Relaxed structures from a DFT study of these cases:
- bis(diethylamino)silane adsorbed on a full inhibitor layer of butanethiol (bound by BuSH → C4H9* + S* + ½ H2; 2.7 per nm²) on bare W(110)
- the reaction SiH2(NEt2)2 → SiH(NEt2)2* + H* (SiH2(NEt2)2 = bis(diethylamino)silane) at a full inhibitor layer of butanethiol (bound by BuSH → C4H9* + S* + ½ H2; 2.7 per nm²) on bare W(110)
- the reaction [S]* + SiH2(NEt2)2 → NEt2* + [S]SiH2(NEt2) (SiH2(NEt2)2 = bis(diethylamino)silane) at a full inhibitor layer of butanethiol (bound by BuSH → C4H9* + S* + ½ H2; 2.7 per nm²) on bare W(110)
- bis(diethylamino)silane adsorbed on a full inhibitor layer of butanethiol (bound by BuSH → C4H9* + S* + ½ H2; 2.7 per nm²), less one molecule per cell, on bare W(110)
- the reaction SiH2(NEt2)2 → SiH(NEt2)2* + H* (SiH2(NEt2)2 = bis(diethylamino)silane) at a full inhibitor layer of butanethiol (bound by BuSH → C4H9* + S* + ½ H2; 2.7 per nm²), less one molecule per cell, on bare W(110)

They can include metastable forms and reference structures, such as a clean host or a free molecule. Learned potentials proposed many of the starting structures, and made any amorphous part.

A slab (C24H58N2S4SiW84), relaxed in r2SCAN+rVV10 with the first 42 atoms held:
173
Lattice="12.9382 0 0 -5.9863 11.47 0 0 0 27.5" pbc="T T F"
W 3.862 0.273 6
W 11.586 0.819 6
W 6.373 1.365 6
W 1.159 1.912 6
W 8.883 2.458 6
W 3.669 3.004 6
W -1.545 3.55 6
W 6.179 4.096 6
W 0.965 4.643 6
W 8.69 5.189 6
W 3.476 5.735 6
W -1.738 6.281 6
W 5.986 6.827 6
W 0.772 7.374 6
W 8.497 7.92 6
W 3.283 8.466 6
W -1.931 9.012 6
W 5.793 9.558 6
W 0.579 10.104 6
W -4.635 10.651 6
W 3.09 11.197 6
W 0 0 8.235
W 7.724 0.546 8.235
W 2.51 1.092 8.235
W 10.235 1.639 8.235
W 5.021 2.185 8.235
W -0.193 2.731 8.235
W 7.531 3.277 8.235
W 2.317 3.823 8.235
W 10.042 4.37 8.235
W 4.828 4.916 8.235
W -0.386 5.462 8.235
W 7.338 6.008 8.235
W 2.124 6.554 8.235
W -3.09 7.101 8.235
W 4.635 7.647 8.235
W -0.579 8.193 8.235
W 7.145 8.739 8.235
W 1.931 9.285 8.235
W -3.283 9.832 8.235
W 4.441 10.378 8.235
W -0.772 10.924 8.235
W -1.536 3.537 10.411
W 0.575 10.114 10.446
W 3.871 0.266 10.471
W 11.589 0.82 10.473
W 6.369 1.364 10.468
W 1.163 1.905 10.476
W 8.881 2.451 10.477
W 3.669 2.984 10.492
W 6.185 4.107 10.491
W 0.977 4.636 10.462
W 8.704 5.196 10.463
W 3.472 5.751 10.495
W -1.742 6.285 10.494
W 5.969 6.834 10.461
W 0.77 7.369 10.482
W 8.484 7.918 10.483
W 3.269 8.472 10.459
W -1.946 9.004 10.495
W 5.784 9.558 10.474
W -4.628 10.658 10.498
W 3.09 11.203 10.472
W 7.788 0.518 12.649
W -0.199 2.742 12.619
W 7.55 3.24 12.633
W 10.056 4.314 12.592
W 4.779 4.874 12.642
W -0.43 5.45 12.639
W 7.139 8.753 12.636
W 1.915 9.244 12.604
W 4.457 10.409 12.635
W -0.78 10.925 12.622
W 2.581 1.082 12.693
W 10.275 1.629 12.695
W 5.082 2.204 12.723
W 2.341 3.868 12.65
W 7.331 6.062 12.684
W 2.096 6.559 12.71
W -3.114 7.096 12.723
W 4.622 7.705 12.723
W -0.589 8.262 12.658
W -3.337 9.791 12.737
W -5.945 11.448 12.676
C 9.481 0.36 14.386
C 4.38 0.895 14.402
S 1.386 2.444 14.402
S 8.529 4.709 14.382
S 5.644 6.244 14.414
S -1.38 6.825 14.423
C 2.742 7.917 14.423
C -5.095 9.95 14.44
H 8.383 0.217 14.648
H 10.574 2.314 14.585
H 5.506 2.834 14.611
H 1.602 5.966 14.566
H 2.252 8.924 14.628
H 3.314 0.737 14.694
H -2.831 9.854 14.714
H 3.964 10.853 14.712
H 7.257 10.879 14.713
H -1.114 11.387 14.695
H 3.771 8.066 14.818
H 7.178 9.137 14.828
C 10.038 1.505 15.218
C 4.938 2.033 15.238
C 2.008 6.85 15.215
C -3.821 9.953 15.287
H 9.211 2.086 15.638
H 1.067 7.265 15.588
H 4.114 2.611 15.666
H 11.896 0.62 15.803
H 6.765 1.087 15.795
H -3.863 7.875 15.843
H -3.719 10.928 15.773
H 3.59 5.556 15.872
C 11.059 1.138 16.282
C 5.946 1.612 16.298
H -0.946 3.092 16.333
C 2.78 6.137 16.319
C -3.765 8.848 16.337
H 6.953 3.525 16.441
H 1.393 4.484 16.48
H -1.607 8.841 16.501
H 2.572 9.969 16.554
H 5.451 9.293 16.681
H 6.431 7.221 16.847
H 10.595 0.424 16.97
H 5.464 0.882 16.959
C 11.556 2.368 17.028
H 3.255 6.888 16.963
H -4.636 8.966 16.992
C 6.475 2.793 17.097
C 1.865 5.228 17.127
C -2.482 8.915 17.152
H 1.01 9.678 17.338
C 1.999 10.127 17.471
H 10.736 2.864 17.554
H 5.664 3.302 17.627
H 8.103 5.652 17.614
H 1.069 5.797 17.617
H 5.61 5.9 17.626
H 1.864 11.203 17.598
H -2.419 9.857 17.704
H -0.616 2.106 17.76
H 7.212 2.476 17.84
C 6.266 6.758 17.822
H 2.421 4.692 17.899
H -2.427 8.096 17.872
Si 5.449 9.371 18.176
C 7.598 6.259 18.369
H 2.848 8.438 18.505
H 8.251 7.096 18.629
H 6.552 10.299 18.581
N 5.585 7.734 18.666
C 2.735 9.516 18.659
N 4.058 10.092 18.871
H 9.263 0.542 19.207
H 7.469 5.642 19.262
H 11 0.408 19.361
H 3.477 6.24 19.574
H 2.135 9.631 19.57
C 4.077 11.362 19.586
H 4.904 5.204 19.674
C 5.301 7.317 20.032
C 4.415 6.079 20.109
H 4.798 8.148 20.533
H 6.231 7.132 20.589
H 4.183 5.844 21.149
C 3.942 11.202 21.096
H 3.032 10.662 21.362
H 4.793 10.647 21.495
H 9.893 0.707 21.588

A slab (C24H58N2S4SiW84), relaxed in r2SCAN+rVV10 with the first 42 atoms held:
173
Lattice="12.9382 0 0 -5.9863 11.47 0 0 0 27.5" pbc="T T F"
W 3.862 0.273 6
W 11.586 0.819 6
W 6.373 1.365 6
W 1.159 1.912 6
W 8.883 2.458 6
W 3.669 3.004 6
W -1.545 3.55 6
W 6.179 4.096 6
W 0.965 4.643 6
W 8.69 5.189 6
W 3.476 5.735 6
W -1.738 6.281 6
W 5.986 6.827 6
W 0.772 7.374 6
W 8.497 7.92 6
W 3.283 8.466 6
W -1.931 9.012 6
W 5.793 9.558 6
W 0.579 10.104 6
W -4.635 10.651 6
W 3.09 11.197 6
W 0 0 8.235
W 7.724 0.546 8.235
W 2.51 1.092 8.235
W 10.235 1.639 8.235
W 5.021 2.185 8.235
W -0.193 2.731 8.235
W 7.531 3.277 8.235
W 2.317 3.823 8.235
W 10.042 4.37 8.235
W 4.828 4.916 8.235
W -0.386 5.462 8.235
W 7.338 6.008 8.235
W 2.124 6.554 8.235
W -3.09 7.101 8.235
W 4.635 7.647 8.235
W -0.579 8.193 8.235
W 7.145 8.739 8.235
W 1.931 9.285 8.235
W -3.283 9.832 8.235
W 4.441 10.378 8.235
W -0.772 10.924 8.235
W -1.536 3.538 10.413
W 0.574 10.113 10.446
W 3.869 0.266 10.472
W 11.588 0.82 10.472
W 6.368 1.363 10.468
W 1.162 1.906 10.477
W 8.883 2.451 10.478
W 3.669 2.984 10.493
W 6.187 4.107 10.49
W 0.976 4.636 10.462
W 8.705 5.195 10.464
W 3.472 5.752 10.493
W -1.742 6.284 10.493
W 5.97 6.834 10.462
W 0.769 7.369 10.482
W 8.484 7.917 10.483
W 3.268 8.472 10.459
W -1.945 9.004 10.493
W 5.785 9.556 10.475
W -4.628 10.658 10.497
W 3.09 11.202 10.473
W 7.787 0.516 12.648
W -0.196 2.739 12.622
W 7.548 3.239 12.635
W 2.342 3.871 12.649
W 10.056 4.316 12.595
W 4.779 4.874 12.64
W -0.43 5.45 12.641
W 7.137 8.751 12.639
W 1.915 9.244 12.605
W 4.457 10.408 12.635
W -0.779 10.926 12.622
W 2.576 1.087 12.697
W 10.277 1.627 12.696
W 5.081 2.203 12.722
W 7.333 6.058 12.687
W 2.093 6.558 12.709
W -3.116 7.098 12.722
W 4.623 7.703 12.723
W -0.59 8.264 12.656
W -3.341 9.791 12.738
W -5.949 11.445 12.672
C 9.482 0.358 14.387
C 4.378 0.894 14.4
S 1.394 2.468 14.411
S 8.525 4.696 14.386
S 5.643 6.241 14.415
S -1.383 6.827 14.422
C 2.742 7.915 14.421
C -5.092 9.956 14.433
H 8.384 0.218 14.649
H 10.575 2.314 14.582
H 5.504 2.833 14.611
H 1.593 5.97 14.568
H 2.255 8.923 14.628
H 3.311 0.737 14.69
H -2.828 9.852 14.71
H -5.675 10.889 14.706
H 3.964 10.852 14.713
H -1.119 11.386 14.695
H 3.772 8.063 14.815
H 7.177 9.145 14.821
C 10.04 1.504 15.217
C 4.935 2.032 15.238
C 2.009 6.848 15.216
C -3.82 9.952 15.283
H 9.214 2.086 15.637
H 1.073 7.269 15.597
H 4.111 2.61 15.664
H 11.899 0.62 15.798
H 6.759 1.08 15.795
H -3.873 7.872 15.827
H -3.714 10.924 15.774
H 3.567 5.518 15.859
C 11.062 1.137 16.279
C 5.941 1.609 16.298
H -0.944 3.09 16.332
C 2.784 6.13 16.315
C -3.771 8.841 16.327
H 6.954 3.518 16.439
H 1.347 4.525 16.531
H -1.614 8.822 16.494
H 2.543 9.979 16.544
H 5.43 9.278 16.672
H 3.295 6.875 16.937
H 6.414 7.209 16.852
H 10.599 0.421 16.967
H 5.456 0.881 16.959
C 11.56 2.366 17.026
H -4.643 8.96 16.981
C 6.473 2.789 17.096
C -2.489 8.896 17.145
C 1.861 5.26 17.156
H 0.988 9.657 17.328
C 1.971 10.117 17.464
H 10.741 2.86 17.556
H 5.664 3.301 17.625
H 8.088 5.643 17.62
H 1.821 11.19 17.605
H 1.099 5.861 17.66
H 5.597 5.897 17.653
H -2.421 9.835 17.703
H -0.61 2.102 17.756
H 7.208 2.47 17.839
C 6.257 6.756 17.833
H 2.42 4.713 17.919
H -2.439 8.073 17.86
Si 5.433 9.373 18.166
C 7.592 6.26 18.374
H 2.844 8.427 18.475
H 8.25 7.098 18.617
C 2.719 9.501 18.642
H 6.529 10.314 18.559
N 5.585 7.743 18.674
N 4.037 10.089 18.856
H 9.245 0.548 19.156
H 7.471 5.653 19.274
H 10.976 0.402 19.352
H 3.476 6.277 19.626
H 2.121 9.597 19.556
C 4.045 11.365 19.56
H 4.895 5.229 19.715
C 5.316 7.341 20.048
C 4.421 6.112 20.149
H 4.826 8.182 20.547
H 6.252 7.155 20.593
C 3.872 11.224 21.068
H 4.202 5.889 21.195
H 2.949 10.699 21.32
H 9.824 0.735 21.546
H 4.707 10.664 21.494

A slab (C24H58N2S4SiW84), relaxed in r2SCAN+rVV10 with the first 42 atoms held:
173
Lattice="12.9382 0 0 -5.9863 11.47 0 0 0 27.5" pbc="T T F"
W 3.862 0.273 6
W 11.586 0.819 6
W 6.373 1.365 6
W 1.159 1.912 6
W 8.883 2.458 6
W 3.669 3.004 6
W -1.545 3.55 6
W 6.179 4.096 6
W 0.965 4.643 6
W 8.69 5.189 6
W 3.476 5.735 6
W -1.738 6.281 6
W 5.986 6.827 6
W 0.772 7.374 6
W 8.497 7.92 6
W 3.283 8.466 6
W -1.931 9.012 6
W 5.793 9.558 6
W 0.579 10.104 6
W -4.635 10.651 6
W 3.09 11.197 6
W 0 0 8.235
W 7.724 0.546 8.235
W 2.51 1.092 8.235
W 10.235 1.639 8.235
W 5.021 2.185 8.235
W -0.193 2.731 8.235
W 7.531 3.277 8.235
W 2.317 3.823 8.235
W 10.042 4.37 8.235
W 4.828 4.916 8.235
W -0.386 5.462 8.235
W 7.338 6.008 8.235
W 2.124 6.554 8.235
W -3.09 7.101 8.235
W 4.635 7.647 8.235
W -0.579 8.193 8.235
W 7.145 8.739 8.235
W 1.931 9.285 8.235
W -3.283 9.832 8.235
W 4.441 10.378 8.235
W -0.772 10.924 8.235
W 6.377 1.358 10.447
W -1.551 3.566 10.421
W 3.888 0.256 10.46
W 11.578 0.825 10.475
W 1.174 1.921 10.475
W 8.897 2.467 10.479
W 3.673 3.023 10.482
W 6.192 4.1 10.481
W 0.993 4.64 10.464
W 8.702 5.19 10.488
W 3.476 5.719 10.487
W -1.735 6.292 10.476
W 5.973 6.821 10.479
W 0.759 7.375 10.482
W 8.472 7.933 10.464
W 3.26 8.462 10.455
W -1.94 9.019 10.473
W 5.785 9.562 10.474
W 0.573 10.08 10.489
W -4.643 10.665 10.484
W 3.092 11.191 10.473
W 7.792 0.52 12.606
W 2.584 1.115 12.568
W -0.262 2.788 12.568
W 7.521 3.228 12.627
W -0.347 5.439 12.609
W -3.092 7.198 12.613
W 7.161 8.743 12.627
W 4.408 10.371 12.646
W -0.764 10.957 12.635
W 0.019 0.006 12.706
W 10.257 1.654 12.69
W 5.064 2.15 12.703
W 10.05 4.4 12.722
W 4.779 4.791 12.699
W 7.377 6.009 12.733
W 2.177 6.52 12.667
W 4.625 7.688 12.658
W 1.868 9.25 12.668
W -3.294 9.834 12.75
W -0.553 8.201 12.786
W 2.266 3.761 12.867
S 1.008 1.745 14.269
C 9.452 0.343 14.365
S -1.77 6.276 14.363
S 6.213 7.308 14.383
C -4.965 10.039 14.38
S 8.313 4.519 14.458
H 4.831 4.614 14.526
H 2.198 6.611 14.512
H 8.369 0.202 14.649
C 5.121 1.019 14.663
H 10.678 2.195 14.655
H 7.369 9.186 14.75
H -2.743 9.801 14.731
H 3.914 10.803 14.65
H -5.613 10.907 14.683
H -0.574 11.391 14.668
Si 3.465 5.609 14.778
C 0.503 8.637 14.767
H 1.464 9.252 14.795
H 7.1 1.799 15.011
H 0.647 5.451 15.134
H 0.84 7.639 15.051
H 4.143 1 15.156
C 10.074 1.42 15.249
N 2.338 4.246 15.285
C -3.718 10.095 15.256
C 6.158 1.717 15.564
H -3.539 11.125 15.568
H 9.283 2.032 15.691
H 5.857 2.76 15.709
H 0.311 3.855 15.722
H 11.771 0.251 15.824
H 3.872 2.93 15.829
C 1.019 4.684 15.81
H -0.73 10.096 15.896
H -1.21 8.419 15.989
C -0.337 9.08 15.972
H 2.972 8.052 16.09
H -4.014 8.156 16.145
N 4.108 6.32 16.248
C 11.025 0.885 16.314
C 2.996 3.366 16.303
H 4.673 8.357 16.354
H 2.291 1.301 16.533
C -3.836 9.185 16.479
H 5.306 4.653 16.626
H 7.124 6.196 16.569
C 3.84 7.696 16.652
H 6.803 0.064 16.784
H 11.573 1.72 16.763
C 6.46 1.093 16.926
H 7.01 9.595 16.937
H 3.734 10.742 16.945
C 2.184 2.272 17.007
H -2.887 9.187 17.018
H 1.119 2.487 17.058
H 3.349 4.03 17.091
C 5.082 5.614 17.093
C 1.01 5.238 17.227
H 1.746 6.032 17.332
H 0.914 7.947 17.284
C 0.409 8.914 17.294
C 10.29 0.093 17.387
H 7.307 1.64 17.358
H 0.019 5.654 17.426
C 6.419 6.297 17.392
C -4.946 9.655 17.413
H 1.206 9.662 17.367
H 4.439 0.569 17.533
H 6.307 7.358 17.611
H -4.784 10.694 17.717
H 9.588 0.726 17.935
C 5.298 1.132 17.906
H 2.55 2.18 18.032
H 1.215 4.486 17.99
H 4.973 2.163 18.071
H 4.604 5.38 18.056
C 3.593 7.88 18.148
H 5.003 11.13 18.105
H 6.859 5.819 18.271
H 3.309 8.914 18.346
H 7.96 9.043 18.316
H 2.792 7.239 18.519
H -1.211 8.158 18.513
C -0.495 8.984 18.518
H -1.064 9.915 18.546
H 4.485 7.667 18.738
H 5.577 0.711 18.874
H 0.081 8.918 19.444

A slab (C24H58N2S4SiW84), relaxed in r2SCAN+rVV10 with the first 42 atoms held:
173
Lattice="12.9382 0 0 -5.9863 11.47 0 0 0 27.5" pbc="T T F"
W 3.862 0.273 6
W 11.586 0.819 6
W 6.373 1.365 6
W 1.159 1.912 6
W 8.883 2.458 6
W 3.669 3.004 6
W -1.545 3.55 6
W 6.179 4.096 6
W 0.965 4.643 6
W 8.69 5.189 6
W 3.476 5.735 6
W -1.738 6.281 6
W 5.986 6.827 6
W 0.772 7.374 6
W 8.497 7.92 6
W 3.283 8.466 6
W -1.931 9.012 6
W 5.793 9.558 6
W 0.579 10.104 6
W -4.635 10.651 6
W 3.09 11.197 6
W 0 0 8.235
W 7.724 0.546 8.235
W 2.51 1.092 8.235
W 10.235 1.639 8.235
W 5.021 2.185 8.235
W -0.193 2.731 8.235
W 7.531 3.277 8.235
W 2.317 3.823 8.235
W 10.042 4.37 8.235
W 4.828 4.916 8.235
W -0.386 5.462 8.235
W 7.338 6.008 8.235
W 2.124 6.554 8.235
W -3.09 7.101 8.235
W 4.635 7.647 8.235
W -0.579 8.193 8.235
W 7.145 8.739 8.235
W 1.931 9.285 8.235
W -3.283 9.832 8.235
W 4.441 10.378 8.235
W -0.772 10.924 8.235
W -1.546 3.561 10.429
W 0.991 4.631 10.44
W 8.474 7.923 10.449
W 3.869 0.281 10.462
W 11.581 0.827 10.491
W 6.368 1.348 10.457
W 1.158 1.897 10.486
W 8.893 2.468 10.485
W 3.673 2.976 10.477
W 6.195 4.105 10.48
W 8.707 5.2 10.494
W 3.481 5.749 10.465
W -1.73 6.293 10.478
W 5.984 6.845 10.481
W 0.762 7.373 10.486
W 3.27 8.474 10.459
W -1.936 9.025 10.48
W 5.787 9.56 10.498
W 0.569 10.089 10.478
W -4.63 10.674 10.506
W 3.086 11.205 10.456
W 7.778 0.518 12.646
W -0.208 2.772 12.619
W 7.499 3.238 12.628
W 2.35 3.877 12.576
W 4.802 4.846 12.621
W -0.353 5.418 12.606
W -3.134 7.228 12.619
W 1.992 9.225 12.6
W -3.262 9.852 12.634
W 0.03 0.005 12.679
W 10.219 1.671 12.689
W 5.035 2.214 12.686
W 10.042 4.413 12.692
W 7.344 6.071 12.718
W 2.113 6.529 12.684
W 4.626 7.632 12.683
W 7.174 8.826 12.736
W 4.451 10.394 12.656
W -0.738 10.846 12.7
W 2.612 1.111 12.808
W -0.564 8.172 12.811
H 6.107 0.725 13.666
S -1.746 6.272 14.341
S 0.821 1.57 14.4
S 8.335 4.561 14.41
S 5.597 6.201 14.398
C 2.758 7.831 14.42
C 6.146 10.101 14.39
C 9.344 0.579 14.471
H 10.569 2.446 14.55
H 1.94 5.75 14.587
H 0.051 8.361 14.563
H 5.04 9.955 14.586
H 8.243 0.48 14.692
C 3.83 1.816 14.699
H 4.953 2.049 14.661
H 2.303 8.826 14.686
H 3.801 7.946 14.777
H 7.216 8.181 14.843
H 6.377 11.107 14.789
H 3.722 11.095 14.872
Si -0.5 9.847 15.043
H -3.277 10.181 15.127
H 3.857 0.834 15.19
C 9.922 1.758 15.223
H 3.31 3.854 15.184
C 2.076 6.716 15.205
C 6.835 9.119 15.333
H 1.046 6.998 15.422
H 9.117 2.443 15.5
C 3.331 2.872 15.685
H 7.722 9.626 15.673
H 6.058 0.776 15.98
H 2.303 2.641 15.972
H 6.175 3.01 16.114
H -3.704 8.796 16.126
C -3.094 9.702 16.109
N 0.86 10.317 16.104
H 11.627 0.805 16.155
H -0.945 3.295 16.209
H 5.072 8.246 16.211
N -1.713 9.333 16.182
H 3.624 5.623 16.256
C 10.818 1.489 16.425
H 5.528 4.583 16.509
C 2.76 6.245 16.491
C 6.008 8.698 16.542
H 1.578 8.443 16.635
H 3.551 10.022 16.554
C 6.697 0.203 16.656
H 7.669 0.717 16.655
C 5.559 3.544 16.84
H -2.762 6.837 16.807
H 1.369 4.621 16.865
H 7.112 6.866 16.906
C 11.399 2.787 16.973
C 4.157 2.961 16.974
H 3.152 7.118 17.021
H -0.461 7.908 17.02
H 2.992 0.141 17.131
C 1.527 9.438 17.06
H 5.739 9.608 17.09
H -4.606 10.898 17.148
H 10.223 0.982 17.192
C -3.538 10.668 17.209
H 10.603 3.471 17.279
C -1.369 8.446 17.296
H 4.214 1.953 17.397
C 1.764 5.504 17.374
C 2.926 9.893 17.436
C 6.746 7.736 17.458
H 0.914 6.147 17.62
H 3.598 3.553 17.704
C -2.419 7.406 17.672
H -0.895 2.603 17.835
H 6.084 3.522 17.799
H 7.603 8.224 17.926
H 0.953 9.331 17.989
H 2.912 10.84 17.979
C 6.125 0.276 18.07
H 3.401 9.154 18.086
H -0.848 11.284 18.122
H -3.285 7.851 18.162
H -1.124 9.021 18.202
H -3.343 10.247 18.199
H 2.219 5.181 18.311
H 6.093 7.376 18.256
H 6.036 1.318 18.375
H -1.971 6.705 18.379
H 0.783 11.254 18.8

A slab (C24H58N2S4SiW84), relaxed in r2SCAN+rVV10 with the first 42 atoms held:
173
Lattice="12.9382 0 0 -5.9863 11.47 0 0 0 27.5" pbc="T T F"
W 3.862 0.273 6
W 11.586 0.819 6
W 6.373 1.365 6
W 1.159 1.912 6
W 8.883 2.458 6
W 3.669 3.004 6
W -1.545 3.55 6
W 6.179 4.096 6
W 0.965 4.643 6
W 8.69 5.189 6
W 3.476 5.735 6
W -1.738 6.281 6
W 5.986 6.827 6
W 0.772 7.374 6
W 8.497 7.92 6
W 3.283 8.466 6
W -1.931 9.012 6
W 5.793 9.558 6
W 0.579 10.104 6
W -4.635 10.651 6
W 3.09 11.197 6
W 0 0 8.235
W 7.724 0.546 8.235
W 2.51 1.092 8.235
W 10.235 1.639 8.235
W 5.021 2.185 8.235
W -0.193 2.731 8.235
W 7.531 3.277 8.235
W 2.317 3.823 8.235
W 10.042 4.37 8.235
W 4.828 4.916 8.235
W -0.386 5.462 8.235
W 7.338 6.008 8.235
W 2.124 6.554 8.235
W -3.09 7.101 8.235
W 4.635 7.647 8.235
W -0.579 8.193 8.235
W 7.145 8.739 8.235
W 1.931 9.285 8.235
W -3.283 9.832 8.235
W 4.441 10.378 8.235
W -0.772 10.924 8.235
W -1.568 3.566 10.4
W 0.993 4.637 10.432
W 3.867 0.278 10.464
W 11.584 0.825 10.473
W 6.376 1.344 10.459
W 1.153 1.904 10.461
W 8.884 2.462 10.471
W 3.665 2.982 10.484
W 6.188 4.103 10.498
W 8.695 5.199 10.499
W 3.48 5.744 10.477
W -1.736 6.297 10.474
W 5.982 6.837 10.496
W 0.777 7.374 10.477
W 8.476 7.935 10.478
W 3.283 8.471 10.466
W -1.924 9.022 10.48
W 5.807 9.565 10.493
W 0.571 10.091 10.469
W -4.63 10.679 10.514
W 3.097 11.195 10.464
W 7.752 0.485 12.638
W -0.257 2.787 12.554
W 2.305 3.835 12.626
W 4.761 4.844 12.646
W -0.358 5.446 12.57
W -3.131 7.218 12.634
W 1.963 9.227 12.595
W 4.481 10.423 12.642
W 0.071 0.038 12.713
W 2.678 1.115 12.737
W 10.247 1.673 12.659
W 5.052 2.177 12.716
W 7.515 3.205 12.666
W 10.016 4.4 12.685
W 7.361 6.075 12.733
W 2.114 6.531 12.693
W 4.663 7.697 12.715
W 7.178 8.833 12.739
W -3.286 9.862 12.684
W -0.746 10.861 12.713
W -0.58 8.183 12.773
H 5.899 3.457 13.763
C 9.512 0.366 14.332
S 1.109 2.141 14.333
S -1.784 6.137 14.306
S 8.35 4.541 14.437
S 5.582 6.191 14.42
C 2.724 7.883 14.439
H 10.518 2.366 14.535
H 1.82 5.805 14.512
C -4.958 10.015 14.457
H 8.439 0.166 14.59
H -0.171 8.341 14.62
C 4.163 1.613 14.72
H 2.237 8.87 14.69
H -3.855 10.097 14.697
H 4.03 10.87 14.663
H 3.225 0.996 14.812
H 3.753 7.999 14.833
H 6.752 8.211 14.755
H -5.354 11.005 14.792
H 4.872 0.852 15.074
Si -0.639 9.817 15.092
C 10.014 1.533 15.166
C 1.988 6.772 15.159
H 3.626 3.64 15.277
C 7.374 8.936 15.345
H 0.966 7.089 15.352
H 6.804 0.814 15.506
H 9.156 2.08 15.567
C 4.101 2.762 15.736
H 8.174 8.311 15.741
H 11.91 0.759 15.783
H 5.135 3.073 15.932
H 5.581 9.916 15.973
N 0.726 10.297 16.138
C 11.046 1.246 16.243
H -1.057 3.243 16.223
H 3.462 5.585 16.2
N -1.873 9.204 16.226
H -3.472 6.873 16.337
C 7.076 0.219 16.385
H 1.163 4.53 16.448
C 2.573 6.175 16.432
H -1.022 7.314 16.394
C 6.456 9.454 16.445
H -2.633 11.125 16.425
H 8.164 0.293 16.476
H 3.24 9.445 16.827
C 11.477 2.527 16.944
H 5.44 7.592 16.905
H -3.763 9.875 16.873
C -2.707 10.166 16.944
H 10.623 0.533 16.961
H 2.329 2.6 16.96
C -1.692 7.956 16.967
H 0.925 8.397 16.97
H 6.971 10.257 16.987
C 3.408 2.453 17.07
C 1.498 5.334 17.111
H 2.897 6.989 17.087
H 3.532 1.398 17.318
H 0.624 5.947 17.346
C -2.971 7.181 17.255
C 1.106 9.433 17.259
H 10.631 3.005 17.445
C 6.02 8.365 17.414
H 5.4 0.894 17.585
C 6.486 0.866 17.628
H 6.851 1.894 17.698
H -0.688 2.332 17.69
C 2.566 9.572 17.678
H -2.728 6.276 17.818
H -3.671 7.764 17.857
H 6.886 7.876 17.867
H -1.187 8.138 17.927
H 3.971 4.352 17.979
H 1.848 4.883 18.038
H 0.476 9.609 18.143
H 2.775 10.541 18.134
C 3.949 3.289 18.226
H 5.408 8.778 18.218
H 2.808 8.808 18.42
C -2.402 10.37 18.428
H 6.778 0.349 18.546
H 4.973 2.998 18.466
H -1.358 10.625 18.605
H -3.02 11.184 18.815
H -2.636 9.48 19.014
H 3.347 3.166 19.13
